Relaxed crystal structures

SrZnO (P4/nmm), relaxed in r2SCAN:
{"group": "P4/nmm", "origin": 2, "cell": {"a": 3.636, "c": 7.704}, "sites": [["Sr", "2c", 0.25, 0.25, 0.1686], ["Zn", "2c", 0.25, 0.25, 0.563], ["O", "2c", 0.25, 0.25, 0.8378]]}

SrZnO (P4/nmm), relaxed in r2SCAN:
{"group": "P4/nmm", "origin": 2, "cell": {"a": 3.676, "c": 94.683}, "sites": [["Sr", "2c", 0.25, 0.25, 0.0136], ["O", "2c", 0.25, 0.25, 0.0407], ["Sr", "2c", 0.25, 0.25, 0.0679], ["O", "2c", 0.25, 0.25, 0.095], ["Sr", "2c", 0.25, 0.25, 0.1222], ["O", "2c", 0.25, 0.25, 0.1493], ["Sr", "2c", 0.25, 0.25, 0.1764], ["O", "2c", 0.25, 0.25, 0.2036], ["Sr", "2c", 0.25, 0.25, 0.2307], ["O", "2c", 0.25, 0.25, 0.2579], ["Sr", "2c", 0.25, 0.25, 0.285], ["O", "2c", 0.25, 0.25, 0.3122], ["Sr", "2c", 0.25, 0.25, 0.3393], ["O", "2c", 0.25, 0.25, 0.9864], ["Sr", "2c", 0.25, 0.25, 0.9593], ["O", "2c", 0.25, 0.25, 0.9321], ["Sr", "2c", 0.25, 0.25, 0.905], ["O", "2c", 0.25, 0.25, 0.8778], ["Sr", "2c", 0.25, 0.25, 0.8507], ["O", "2c", 0.25, 0.25, 0.8235], ["Sr", "2c", 0.25, 0.25, 0.7964], ["O", "2c", 0.25, 0.25, 0.7693], ["Sr", "2c", 0.25, 0.25, 0.7421], ["O", "2c", 0.25, 0.25, 0.715], ["Sr", "2c", 0.25, 0.25, 0.6879], ["O", "2c", 0.25, 0.25, 0.6611], ["Zn", "2c", 0.25, 0.25, 0.3727], ["Zn", "4f", 0.75, 0.25, 0.3932], ["Zn", "2c", 0.25, 0.25, 0.4155], ["Zn", "4f", 0.75, 0.25, 0.4363], ["Zn", "2c", 0.25, 0.25, 0.4574], ["Zn", "4f", 0.75, 0.25, 0.4787], ["Zn", "2c", 0.25, 0.25, 0.4999], ["Zn", "2c", 0.25, 0.25, 0.5425], ["Zn", "2c", 0.25, 0.25, 0.5857], ["Zn", "2c", 0.25, 0.25, 0.6375]]}

SrZnO (Cmcm), relaxed in r2SCAN:
{"group": "Cmcm", "cell": {"a": 3.516, "b": 11.719, "c": 5.032}, "sites": [["Sr", "4c", 0, 0.1675, 0.25], ["Zn", "4c", 0, 0.447, 0.25], ["O", "4c", 0, 0.8193, 0.25]]}

SrZnO (Pbcm), relaxed in r2SCAN:
{"group": "Pbcm", "cell": {"a": 44.366, "b": 5.204, "c": 5.157}, "sites": [["Sr", "4d", 0.029, 0.0001, 0.25], ["Sr", "4d", 0.087, 0.5002, 0.25], ["Sr", "4d", 0.145, 0.0005, 0.25], ["Sr", "4d", 0.2031, 0.5016, 0.25], ["Sr", "4d", 0.261, 0.0052, 0.25], ["Sr", "4d", 0.3198, 0.5174, 0.25], ["Zn", "4c", 0.4099, 0.25, 0], ["Zn", "4c", 0.5112, 0.25, 0], ["Zn", "4c", 0.6094, 0.25, 0], ["Zn", "4d", 0.3631, 0.0738, 0.25], ["Zn", "4d", 0.4391, 0.6445, 0.25], ["Zn", "4d", 0.4612, 0.1472, 0.25], ["O", "4d", 0.029, 0.5001, 0.25], ["O", "4d", 0.087, 0.0003, 0.25], ["O", "4d", 0.1451, 0.5008, 0.25], ["O", "4d", 0.203, 0.0024, 0.25], ["O", "4d", 0.2614, 0.5078, 0.25], ["O", "4d", 0.3172, 0.0257, 0.25]]}

SrZnO (Cmcm), relaxed in r2SCAN:
{"group": "Cmcm", "cell": {"a": 3.709, "b": 185.582, "c": 3.709}, "sites": [["Zn", "4c", 0, 0.0054, 0.25], ["Zn", "4c", 0, 0.4946, 0.25], ["Zn", "4c", 0, 0.9839, 0.25], ["Zn", "4c", 0, 0.5161, 0.25], ["Zn", "4c", 0, 0.0269, 0.25], ["Zn", "4c", 0, 0.4732, 0.25], ["Zn", "4c", 0, 0.9624, 0.25], ["Zn", "4c", 0, 0.5376, 0.25], ["Zn", "4c", 0, 0.0481, 0.25], ["Zn", "4c", 0, 0.4517, 0.25], ["Zn", "4c", 0, 0.9412, 0.25], ["Zn", "4c", 0, 0.5588, 0.25], ["Zn", "4c", 0, 0.0677, 0.25], ["O", "4c", 0, 0.0783, 0.25], ["Sr", "4c", 0, 0.4226, 0.25], ["Sr", "4c", 0, 0.0916, 0.25], ["O", "4c", 0, 0.4086, 0.25], ["O", "4c", 0, 0.1053, 0.25], ["Sr", "4c", 0, 0.3947, 0.25], ["Sr", "4c", 0, 0.1191, 0.25], ["O", "4c", 0, 0.3809, 0.25], ["O", "4c", 0, 0.1328, 0.25], ["Sr", "4c", 0, 0.3672, 0.25], ["Sr", "4c", 0, 0.1466, 0.25], ["O", "4c", 0, 0.3534, 0.25], ["O", "4c", 0, 0.1604, 0.25], ["Sr", "4c", 0, 0.3396, 0.25], ["Sr", "4c", 0, 0.1742, 0.25], ["O", "4c", 0, 0.3258, 0.25], ["O", "4c", 0, 0.188, 0.25], ["Sr", "4c", 0, 0.312, 0.25], ["Sr", "4c", 0, 0.2018, 0.25], ["O", "4c", 0, 0.2982, 0.25], ["O", "4c", 0, 0.2155, 0.25], ["Sr", "4c", 0, 0.2845, 0.25], ["Sr", "4c", 0, 0.2293, 0.25], ["O", "4c", 0, 0.2707, 0.25], ["O", "4c", 0, 0.2431, 0.25], ["Sr", "4c", 0, 0.2569, 0.25]]}

SrZnO (P4/nmm), relaxed in r2SCAN:
{"group": "P4/nmm", "origin": 2, "cell": {"a": 3.729, "c": 14.67}, "sites": [["Zn", "2b", 0.75, 0.25, 0.5], ["Zn", "2c", 0.25, 0.25, 0.3872], ["O", "2c", 0.25, 0.25, 0.2532], ["Sr", "2c", 0.25, 0.25, 0.086], ["O", "2c", 0.25, 0.25, 0.9111], ["Sr", "2c", 0.25, 0.25, 0.7356]]}

SrZnO (P4/nmm), relaxed in r2SCAN:
{"group": "P4/nmm", "origin": 2, "cell": {"a": 3.714, "c": 57.211}, "sites": [["Sr", "2c", 0.25, 0.25, 0.0223], ["Sr", "2c", 0.25, 0.25, 0.1117], ["Sr", "2c", 0.25, 0.25, 0.2011], ["Sr", "2c", 0.25, 0.25, 0.2902], ["Sr", "2c", 0.25, 0.25, 0.6639], ["Sr", "2c", 0.25, 0.25, 0.7542], ["Sr", "2c", 0.25, 0.25, 0.8436], ["Sr", "2c", 0.25, 0.25, 0.933], ["Zn", "2c", 0.25, 0.25, 0.3677], ["Zn", "2c", 0.25, 0.25, 0.4313], ["Zn", "2c", 0.25, 0.25, 0.5], ["Zn", "2c", 0.25, 0.25, 0.5696], ["Zn", "4f", 0.75, 0.25, 0.3966], ["Zn", "4f", 0.75, 0.25, 0.4651], ["O", "2c", 0.25, 0.25, 0.067], ["O", "2c", 0.25, 0.25, 0.1564], ["O", "2c", 0.25, 0.25, 0.2456], ["O", "2c", 0.25, 0.25, 0.3332], ["O", "2c", 0.25, 0.25, 0.7092], ["O", "2c", 0.25, 0.25, 0.7989], ["O", "2c", 0.25, 0.25, 0.8883], ["O", "2c", 0.25, 0.25, 0.9777]]}
